Relaxed crystal structures

MgZnS2 (Pmc21), relaxed in r2SCAN:
{"group": "Pmc2_1", "cell": {"a": 3.907, "b": 6.795, "c": 6.368}, "sites": [["Mg", "2a", 0, 0.3291, 0], ["Zn", "2b", 0.5, 0.8361, -0.0001], ["S", "2a", 0, 0.3263, 0.3853], ["S", "2b", 0.5, 0.8435, 0.3678]]}
